Relaxed surfaces of P7Li15O13Mn4 (P-42m)

Miller indices refer to the conventional cell with roughly a = 4.2 Å, c = 26.8 Å. A slab's termination, or an adsorbate's site, needn't be the most stable one. Unless it was free, the lattice is the bulk crystal's, which may come from another functional.

A (001) slab (15 Li, 4 Mn, 13 O and 7 P atoms), relaxed in r2SCAN with the first 25 atoms held:
39
Lattice="4.1282 0 0 0 4.1282 0 0 0 39.8074" pbc="T T F"
O 0 0 12.603
Li 2.064 0 13.787
Li 0 2.064 13.787
P 2.064 2.064 15.357
Mn 2.064 0 16.715
Mn 0 2.064 16.715
P 0 0 18.067
Li 2.064 0 19.71
Li 0 2.064 19.71
O 2.933 1.195 20.975
O 1.195 2.933 20.975
Li 0 0 21.881
P 2.064 2.064 21.907
O 1.187 1.187 22.824
O 2.941 2.941 22.824
Li 2.064 0 24.046
Li 0 2.064 24.046
O 3.253 0.876 25.268
O 0.876 3.253 25.268
P 0 0 26.189
Li 2.064 2.064 26.189
O 0.876 0.876 27.109
O 3.253 3.253 27.109
Li 2.064 0 28.331
Li 0 2.064 28.331
P 0 0 7.449
Mn 2.064 0 8.529
Mn 0 2.064 8.528
P 2.064 2.064 9.837
Li 2.064 0 11.411
Li 0 2.064 11.41
O 2.94 1.188 29.565
O 1.188 2.94 29.565
Li 0 0 30.474
P 2.064 2.064 30.482
O 1.188 1.189 31.411
O 2.94 2.939 31.411
Li 2.064 0 32.668
Li 0 2.064 32.669

A (001) slab (30 Li, 8 Mn, 26 O and 14 P atoms), relaxed in r2SCAN:
78
Lattice="4.1282 0 0 0 8.2563 0 0 0 41.4506" pbc="T T F"
P 0.375 7.938 7.149
Li 2.05 5.209 7.291
O 1.431 7.116 7.893
O 3.879 0.724 8.051
O 0.814 4.08 8.142
O 3.629 4.791 8.176
Li 0.315 2.385 9.049
Li 2.466 0.003 9.28
Li 0.357 5.979 9.317
Li 2.342 4.17 9.405
O 1.587 1.267 10.423
O 3.334 3.009 10.513
O 3.334 7.081 10.505
O 1.554 5.357 10.628
Li 0.403 0.063 11.385
P 2.455 2.101 11.393
Li 0.367 4.166 11.518
P 2.457 6.259 11.477
O 3.328 1.22 12.312
O 1.587 2.943 12.356
O 3.323 5.407 12.428
O 1.6 7.171 12.376
Li 2.47 0.08 13.625
Li 0.384 2.087 13.603
Li 2.448 4.161 13.631
Li 0.412 6.279 13.643
P 0.396 0.062 15.283
P 0.4 4.176 15.273
Mn 2.46 0.053 16.628
Mn 0.405 2.124 16.629
Mn 2.462 4.177 16.622
Mn 0.404 6.247 16.621
P 2.472 2.114 17.984
P 2.472 6.24 17.977
Li 0.485 1.728 19.537
Li 2.847 4.117 19.533
Li 0.486 5.862 19.534
Li 2.846 8.242 19.533
O 0 0.398 20.726
O 0.001 4.535 20.724
Li 3.642 1.722 21.919
Li 1.282 4.115 21.916
Li 3.644 5.861 21.914
Li 1.284 8.241 21.918
P 1.656 2.11 23.472
P 1.656 6.241 23.468
Mn 1.666 0.047 24.829
Mn 3.724 2.117 24.828
Mn 1.669 4.179 24.822
Mn 3.723 6.251 24.823
P 3.727 0.047 26.178
P 3.732 4.188 26.168
Li 1.68 0.031 27.82
Li 3.716 2.149 27.807
Li 1.658 4.206 27.825
Li 3.744 6.213 27.848
O 0.805 1.276 29.023
O 2.529 3.041 29.074
O 0.8 5.346 29.138
O 2.541 7.069 29.094
Li 3.761 0.036 29.932
P 1.671 2.129 29.973
Li 3.725 4.189 30.066
P 1.673 6.227 30.057
O 2.574 1.226 30.823
O 0.794 2.951 30.946
O 0.794 7.134 30.937
O 2.541 5.393 31.028
Li 1.786 0.039 32.046
Li 3.772 1.849 32.134
Li 1.662 4.129 32.17
Li 3.814 6.511 32.401
O 0.499 0.66 33.274
O 3.313 8.206 33.308
O 0.249 4.85 33.4
O 2.697 2.985 33.558
Li 2.078 1.078 34.159
P 3.754 3.807 34.301

A (001) slab (30 Li, 8 Mn, 26 O and 14 P atoms), relaxed in r2SCAN:
78
Lattice="4.1282 0 0 0 8.2563 0 0 0 41.4506" pbc="T T F"
P 0.362 7.935 7.168
Li 2.035 5.206 7.308
O 1.413 7.107 7.915
O 3.863 0.717 8.073
O 0.801 4.076 8.161
O 3.611 4.78 8.195
Li 0.295 2.38 9.06
Li 0.343 5.97 9.33
Li 2.452 8.249 9.296
Li 2.325 4.162 9.422
O 1.572 1.258 10.441
O 3.317 3.001 10.53
O 3.319 7.069 10.527
O 1.538 5.346 10.649
Li 0.388 0.054 11.4
P 2.439 2.093 11.409
Li 0.35 4.156 11.534
P 2.441 6.248 11.498
O 3.313 1.212 12.327
O 1.571 2.934 12.375
O 1.584 7.161 12.397
O 3.306 5.395 12.452
Li 2.452 0.079 13.634
Li 0.366 2.08 13.619
Li 2.43 4.145 13.653
Li 0.395 6.271 13.656
P 0.378 0.071 15.292
P 0.375 4.147 15.308
Mn 2.441 0.059 16.628
Mn 0.372 6.243 16.613
Mn 0.391 2.105 16.683
Mn 2.437 4.152 16.664
P 2.432 6.249 17.938
P 2.465 2.085 18.071
Li 0.469 1.469 19.52
Li 2.771 8.139 19.511
Li 2.91 4.246 19.568
Li 0.468 6.182 19.604
O 4.118 0.064 20.734
O 4.127 4.826 20.722
Li 3.664 6.217 21.814
Li 1.192 4.252 21.9
Li 1.365 8.147 21.931
Li 3.653 1.46 21.954
P 1.66 2.092 23.39
P 1.698 6.261 23.503
Mn 1.684 0.062 24.828
Mn 3.736 2.112 24.78
Mn 1.695 4.169 24.782
Mn 3.756 6.258 24.826
P 3.758 4.172 26.133
P 3.745 0.066 26.168
Li 1.699 0.041 27.811
Li 3.735 2.153 27.79
Li 1.676 4.203 27.804
Li 3.762 6.215 27.833
O 0.822 1.283 29.008
O 2.547 3.046 29.056
O 0.818 5.348 29.113
O 2.558 7.072 29.073
Li 3.778 0.041 29.916
P 1.69 2.135 29.957
P 1.689 6.229 30.036
Li 3.743 4.192 30.051
O 2.593 1.232 30.805
O 0.814 2.957 30.929
O 0.81 7.136 30.914
O 2.557 5.395 31.005
Li 1.804 0.04 32.025
Li 3.788 1.854 32.122
Li 1.68 4.135 32.158
Li 3.835 6.518 32.389
O 0.517 0.656 33.251
O 3.327 8.21 33.288
O 0.266 4.857 33.378
O 2.718 2.989 33.539
Li 2.092 1.086 34.139
P 3.769 3.819 34.285

A (103) slab (45 Li, 12 Mn, 39 O and 21 P atoms), relaxed in r2SCAN with the first 45 atoms held:
117
Lattice="4.1282 0 0 0 29.8599 0 0 0 26.1317" pbc="T T F"
Li 0 2.207 10.896
O 0 12.362 10.988
Li 2.064 27.292 10.988
Li 0 22.516 11.08
Mn 0 7.764 11.161
Li 2.064 13.439 11.479
O 2.941 0.857 11.586
P 2.064 9 11.724
O 0.876 25.961 11.688
Li 2.064 4.183 11.797
O 2.933 21.196 11.791
Li 0 29.241 11.877
Li 2.064 24.486 11.978
Li 0 19.684 12.057
O 1.195 2.536 12.36
Li 0 10.429 12.375
P 0 5.678 12.479
O 3.253 27.636 12.451
O 1.187 22.882 12.551
Mn 2.064 16.103 12.693
P 2.064 1.328 12.764
P 0 26.436 12.866
Mn 2.064 6.908 13.039
P 2.064 21.683 12.969
O 1.187 0.13 13.181
P 0 17.333 13.254
O 3.253 25.235 13.281
Li 0 12.582 13.357
O 1.195 20.475 13.373
Li 0 3.327 13.675
Li 2.064 28.385 13.755
O 2.933 1.816 13.941
Li 2.064 18.828 13.936
Li 0 23.63 13.856
P 2.064 14.011 14.008
O 0.876 26.91 14.045
O 2.941 22.154 14.147
Li 2.064 9.573 14.254
Mn 0 15.247 14.572
Li 0 0.495 14.653
O 0 10.65 14.744
Li 2.064 25.579 14.744
Li 0 20.804 14.836
Mn 0 6.052 14.917
Li 2.064 11.726 15.235
Li 0.047 3.957 7.171
O 2.964 2.75 7.681
Mn 3.934 9.604 7.735
Li 0.472 22.662 7.809
O 0.844 27.852 7.87
Li 4.06 1.125 8.036
O 2.879 23.032 7.96
P 1.853 10.74 8.135
Li 2.012 26.471 8.147
Li 1.843 6.145 8.217
O 1.261 4.399 8.449
P 3.936 7.394 8.719
O 3.32 29.542 8.736
O 1.318 24.781 8.787
P 2.096 3.139 8.889
P 0.014 28.273 9.055
Li 3.808 11.93 9.166
P 2.156 23.565 9.195
O 1.18 1.987 9.282
Mn 1.91 8.639 9.308
Mn 2.144 17.845 9.297
O 3.234 27.085 9.493
P 0.091 18.94 9.603
O 1.221 22.382 9.618
Li 2.036 0.21 9.917
Li 4.125 5.059 9.898
Li 2.143 20.768 9.942
Li 0.019 25.473 9.967
O 2.928 3.614 10.103
P 2.112 15.624 10.321
O 0.877 28.665 10.314
Li 0.037 14.178 10.356
O 3.04 23.945 10.41
Li 1.526 11.192 10.554
Mn 0.053 16.89 10.823
O 2.981 28.968 15.379
P 2.064 7.295 15.463
Li 2.112 2.276 15.624
O 2.949 19.446 15.636
O 0.9 24.139 15.594
Li 4.127 9.007 15.651
Li 4.087 17.893 15.673
Li 0.029 27.545 15.684
Li 2.103 22.69 15.775
O 1.194 0.704 16.137
P 0.028 3.981 16.256
Mn 2.082 5.089 16.432
Mn 1.934 14.356 16.42
O 3.256 25.745 16.418
O 1.236 21.071 16.505
P 2.109 29.384 16.598
Li 4.098 10.903 16.841
P 2.09 19.834 16.848
P 0.049 24.582 16.788
P 3.917 15.669 17.044
O 1.271 28.142 16.967
O 1.224 18.598 17.192
Li 1.813 16.832 17.347
O 3.337 23.33 17.255
Li 4.097 7.445 17.419
O 4.103 9.199 17.498
Li 1.954 26.617 17.544
Li 0.181 1.133 17.634
Li 4.006 21.623 17.618
P 1.967 12.317 17.686
O 2.889 0.041 17.795
Li 2.027 9.466 17.774
Mn 4.021 13.445 18.03
O 0.883 24.999 18.026
O 2.963 20.14 18.085
Li 3.93 18.532 18.321
Li 2.303 24.08 18.548

A (100) slab (45 Li, 12 Mn, 39 O and 21 P atoms, net moment 1.5 μB), relaxed in r2SCAN with the first 39 atoms held:
117
Lattice="4.1282 0 0 0 27.1706 0 0 0 25.789" pbc="T T F"
O 0.876 0.92 11.268
O 3.253 26.25 11.268
O 2.941 3.364 11.58
O 1.195 5.214 11.588
O 2.933 21.957 11.588
O 1.187 23.806 11.58
Li 2.064 0 12.457
Li 0 2.142 12.457
P 2.064 4.282 12.457
Li 0 6.479 12.457
Mn 0 9.474 12.457
P 2.064 10.832 12.457
Li 0 12.402 12.457
Li 0 14.769 12.457
P 2.064 16.339 12.457
Mn 0 17.697 12.457
Li 0 20.692 12.457
P 2.064 22.889 12.457
Li 0 25.028 12.457
O 1.187 3.364 13.334
O 2.933 5.214 13.326
O 1.195 21.957 13.326
O 2.941 23.806 13.334
O 3.253 0.92 13.645
O 0.876 26.25 13.645
P 0 0 14.521
Li 2.064 2.142 14.521
Li 0 4.307 14.521
Li 2.064 6.479 14.521
P 0 8.122 14.521
Mn 2.064 9.474 14.521
Li 2.064 12.402 14.521
O 0 13.585 14.521
Li 2.064 14.769 14.521
Mn 2.064 17.697 14.521
P 0 19.049 14.521
Li 2.064 20.692 14.521
Li 0 22.863 14.521
Li 2.064 25.028 14.521
Li 3.726 4.704 6.519
Li 0.398 22.469 6.515
O 0.482 0.437 7.011
O 3.643 26.733 7.011
O 1.203 5.067 7.173
O 2.924 22.103 7.174
O 2.865 3.244 7.288
O 1.261 23.925 7.288
Li 2.065 13.589 7.793
Li 4.025 2.075 8.057
P 1.957 4.152 8.134
P 2.17 23.018 8.134
Li 0.102 25.097 8.056
Li 2.063 0.002 8.168
Mn 4.102 9.894 8.501
Mn 0.021 17.279 8.515
P 2.039 11.212 8.55
P 2.083 15.967 8.561
O 1.068 3.226 9.028
O 3.059 23.944 9.027
O 2.783 5.043 9.092
O 1.344 22.127 9.093
O 3.244 0.897 9.481
O 0.883 26.274 9.481
Li 4.118 12.139 9.924
Li 0.007 15.015 9.913
Li 1.88 6.331 10.016
Li 2.247 20.841 10.017
Li 4.064 4.242 10.194
Li 0.064 22.931 10.193
Li 2.029 2.154 10.278
P 4.088 8.286 10.338
Li 2.099 25.019 10.277
P 0 0 10.368
Mn 2.035 9.61 10.389
Mn 2.088 17.573 10.39
P 0.037 18.892 10.354
Li 2.064 13.56 11.001
O 4.127 13.583 11.038
O 0.864 0.919 15.431
O 3.258 26.253 15.426
O 2.938 3.356 15.871
O 1.18 5.169 15.885
O 2.932 22.001 15.887
O 1.179 23.815 15.855
Li 4.122 14.671 16.013
Li 0.011 12.453 16.277
Li 0.069 6.6 16.531
Mn 0.102 9.497 16.541
P 2.142 10.854 16.544
Li 2.064 0.003 16.639
P 1.989 16.345 16.606
Mn 4.034 17.736 16.55
Li 4.091 20.658 16.595
Li 4.109 2.085 16.686
P 2.058 4.247 16.746
P 2.063 22.937 16.74
Li 0.017 25.105 16.659
O 4.109 13.727 17.613
O 1.194 3.357 17.696
O 2.865 5.188 17.688
Li 2.063 13.373 17.746
O 1.235 22.022 17.693
O 2.918 23.857 17.667
O 3.238 0.949 17.934
O 0.885 26.213 17.917
Li 4.077 15.345 18.263
Mn 2.263 9.369 18.393
Mn 1.893 17.903 18.382
Li 0.256 4.762 18.55
Li 2.362 6.756 18.617
P 0.248 8.081 18.603
P 3.921 19.106 18.631
Li 1.814 1.826 18.701
Li 1.797 20.526 18.711
Li 4.022 22.769 18.663
Li 2.322 25.384 18.706
P 0.017 0.005 18.916

A (100) slab (45 Li, 12 Mn, 39 O and 21 P atoms, net moment 1.5 μB), relaxed in r2SCAN with the first 39 atoms held:
117
Lattice="4.1282 0 0 0 27.1706 0 0 0 25.789" pbc="T T F"
O 0.876 0.92 11.268
O 3.253 26.25 11.268
O 2.941 3.364 11.58
O 1.195 5.214 11.588
O 2.933 21.957 11.588
O 1.187 23.806 11.58
Li 2.064 0 12.457
Li 0 2.142 12.457
P 2.064 4.282 12.457
Li 0 6.479 12.457
Mn 0 9.474 12.457
P 2.064 10.832 12.457
Li 0 12.402 12.457
Li 0 14.769 12.457
P 2.064 16.339 12.457
Mn 0 17.697 12.457
Li 0 20.692 12.457
P 2.064 22.889 12.457
Li 0 25.028 12.457
O 1.187 3.364 13.334
O 2.933 5.214 13.326
O 1.195 21.957 13.326
O 2.941 23.806 13.334
O 3.253 0.92 13.645
O 0.876 26.25 13.645
P 0 0 14.521
Li 2.064 2.142 14.521
Li 0 4.307 14.521
Li 2.064 6.479 14.521
P 0 8.122 14.521
Mn 2.064 9.474 14.521
Li 2.064 12.402 14.521
O 0 13.585 14.521
Li 2.064 14.769 14.521
Mn 2.064 17.697 14.521
P 0 19.049 14.521
Li 2.064 20.692 14.521
Li 0 22.863 14.521
Li 2.064 25.028 14.521
Li 3.73 4.715 6.524
Li 0.4 22.466 6.518
O 0.481 0.44 7.014
O 3.647 26.732 7.013
O 1.206 5.076 7.18
O 2.926 22.101 7.175
O 2.87 3.254 7.291
O 1.263 23.923 7.289
Li 2.065 13.598 7.781
Li 4.027 2.08 8.058
P 1.96 4.159 8.139
P 2.171 23.016 8.135
Li 0.103 25.094 8.057
Li 2.064 0.001 8.165
Mn 4.104 9.907 8.522
P 2.042 11.214 8.547
Mn 0.026 17.289 8.542
P 2.088 15.982 8.551
O 1.071 3.231 9.03
O 3.06 23.942 9.029
O 2.786 5.05 9.099
O 1.346 22.124 9.094
O 3.244 0.898 9.481
O 0.884 26.274 9.481
Li 4.12 12.151 9.92
Li 0.009 15.019 9.914
Li 1.883 6.34 10.019
Li 2.237 20.831 10.02
Li 4.067 4.243 10.197
Li 0.063 22.926 10.192
Li 2.03 2.154 10.277
P 4.09 8.3 10.343
Li 2.1 25.018 10.275
P 0 0 10.367
Mn 2.037 9.601 10.39
Mn 2.094 17.592 10.394
P 0.042 18.899 10.371
O 0 13.587 11.04
Li 2.064 13.566 11
O 0.864 0.919 15.431
O 3.259 26.251 15.427
O 2.939 3.358 15.87
O 1.18 5.17 15.885
O 2.94 22.005 15.891
O 1.182 23.816 15.861
Li 4.122 14.667 16.014
Li 0.01 12.449 16.274
Li 0.068 6.598 16.533
Mn 0.1 9.496 16.538
P 2.14 10.856 16.541
Li 2.064 0.008 16.641
P 1.985 16.347 16.615
Mn 4.029 17.738 16.551
Li 4.088 20.637 16.566
Li 4.109 2.085 16.685
P 2.058 4.248 16.745
P 2.068 22.94 16.742
Li 0.022 25.108 16.666
O 4.102 13.722 17.612
O 1.195 3.357 17.695
O 2.865 5.188 17.688
Li 2.067 13.362 17.744
O 1.249 22.014 17.694
O 2.923 23.849 17.68
O 3.237 0.955 17.93
O 0.885 26.212 17.922
Li 4.073 15.337 18.264
Mn 2.261 9.369 18.39
Mn 1.884 17.901 18.391
Li 0.248 4.743 18.554
Li 2.36 6.755 18.616
P 0.244 8.087 18.605
P 3.909 19.124 18.637
Li 3.967 22.648 18.614
Li 1.811 1.821 18.7
Li 1.792 20.504 18.675
Li 2.337 25.404 18.687
P 0.012 0.01 18.92

A (106) slab (60 Li, 16 Mn, 52 O and 28 P atoms), relaxed in r2SCAN with the first 108 atoms held:
156
Lattice="4.1282 0 0 0 36.7661 0 0 0 30.5671" pbc="T T F"
O 0.876 20.17 11.247
P 2.064 24.634 11.339
O 1.195 25.908 11.324
Li 2.064 27.648 11.293
Li 2.064 21.662 11.422
O 1.187 23.366 11.369
Li 2.064 18.689 11.505
O 1.187 14.012 11.641
Li 2.064 15.715 11.587
Li 2.064 9.729 11.716
O 1.195 11.469 11.685
P 2.064 12.743 11.671
O 0.876 17.208 11.763
Mn 0 31.252 11.786
Li 2.064 34.807 12.233
Li 0 1.18 12.302
P 0 28.863 12.4
O 2.933 24.738 12.609
Mn 2.064 4.735 12.749
P 2.064 32.256 12.7
Li 0 26.258 12.819
O 2.941 12.831 12.937
Li 0 20.272 12.948
Li 0 23.262 12.881
P 0 17.298 13.03
O 3.253 18.568 13.003
O 0 35.681 13.03
Li 0 14.325 13.112
O 3.253 16.028 13.057
O 2.941 21.766 13.123
Li 0 8.339 13.242
Li 0 11.334 13.179
Mn 2.064 29.862 13.311
P 2.064 2.341 13.36
O 2.933 9.859 13.452
P 0 5.734 13.66
Li 0 33.416 13.758
Li 2.064 36.556 13.827
Mn 0 3.344 14.275
O 0.876 17.389 14.297
Li 2.064 24.867 14.344
O 1.187 20.584 14.419
P 2.064 21.853 14.389
O 1.195 23.127 14.375
Li 2.064 18.881 14.473
Li 2.064 12.934 14.638
Li 2.064 15.908 14.556
O 1.195 8.688 14.736
P 2.064 9.962 14.722
O 1.187 11.231 14.692
Li 2.064 6.948 14.767
O 0.876 14.427 14.814
Mn 0 28.471 14.836
Li 2.064 32.026 15.284
Li 0 35.165 15.353
P 0 26.082 15.451
O 2.933 21.957 15.659
Mn 2.064 1.954 15.8
P 2.064 29.475 15.751
Li 0 20.481 15.932
Li 0 23.477 15.869
O 2.941 10.049 15.988
Li 0 17.491 15.999
O 3.253 13.247 16.108
P 0 14.517 16.081
O 3.253 15.787 16.054
O 0 32.9 16.081
Li 0 8.553 16.23
Li 0 11.544 16.163
O 2.941 18.985 16.174
Li 0 5.558 16.292
Mn 2.064 27.08 16.362
P 2.064 36.326 16.411
O 2.933 7.078 16.502
P 0 2.953 16.711
Li 0 30.635 16.809
Li 2.064 33.775 16.878
Mn 0 0.563 17.326
O 0.876 14.608 17.348
P 2.064 19.072 17.44
O 1.195 20.346 17.426
Li 2.064 22.086 17.395
Li 2.064 16.1 17.524
O 1.187 17.803 17.47
Li 2.064 13.127 17.606
O 1.187 8.45 17.742
Li 2.064 10.153 17.689
Li 2.064 4.167 17.818
O 1.195 5.907 17.787
P 2.064 7.181 17.772
O 0.876 11.646 17.865
Mn 0 25.69 17.887
Li 2.064 29.244 18.334
Li 0 32.384 18.404
P 0 23.3 18.502
O 2.933 19.175 18.71
P 2.064 26.694 18.802
Li 0 20.696 18.92
Mn 2.064 35.939 18.851
O 2.941 7.268 19.038
Li 0 14.71 19.049
Li 0 17.7 18.983
P 0 11.736 19.132
O 3.253 13.006 19.105
O 0 30.119 19.132
Li 0 8.762 19.214
O 3.253 10.466 19.159
Li 0 5.772 19.281
Li 0.373 16.174 6.99
O 2.827 15.655 7.248
O 1.204 16.993 8.532
Li 2.284 13.004 8.613
P 2.091 15.726 8.584
Li 1.995 18.829 8.576
O 1.195 14.455 8.656
O 0.78 20.153 8.667
O 2.969 15.765 9.854
Li 4.061 23.042 9.906
Li 0.079 25.878 9.879
Li 0.011 17.306 10.019
O 3.21 18.92 10.002
P 4.116 20.196 9.955
O 3.27 21.477 10.046
O 2.911 24.657 10.046
Li 0.039 14.334 10.134
Li 0.036 11.234 10.212
O 2.943 12.674 10.386
O 2.975 16.195 19.207
Mn 2.068 24.309 19.369
Li 0.005 28.047 19.54
P 2.03 33.567 19.49
P 4.126 36.749 19.62
Li 1.492 31.086 19.962
O 0.859 11.731 20.411
O 1.206 17.503 20.448
Mn 4.093 34.537 20.406
O 1.241 14.949 20.453
P 2.103 16.225 20.499
Li 2.11 19.192 20.498
Li 1.977 13.343 20.56
Li 2.192 10.532 20.719
Mn 0.026 23.07 20.93
Li 3.85 29.747 20.93
Li 1.99 27.805 21.318
Li 4.055 25.958 21.435
O 4.046 27.85 21.444
P 0.056 20.694 21.57
O 2.89 16.317 21.794
P 2.082 24.113 21.752
Mn 2.007 33.09 21.909
Li 0.218 17.342 22.033
Mn 2.111 21.724 22.078
P 1.963 30.574 22.461
P 4.069 33.933 22.674
Li 4.109 28.751 23.008
Mn 4.041 31.64 23.056
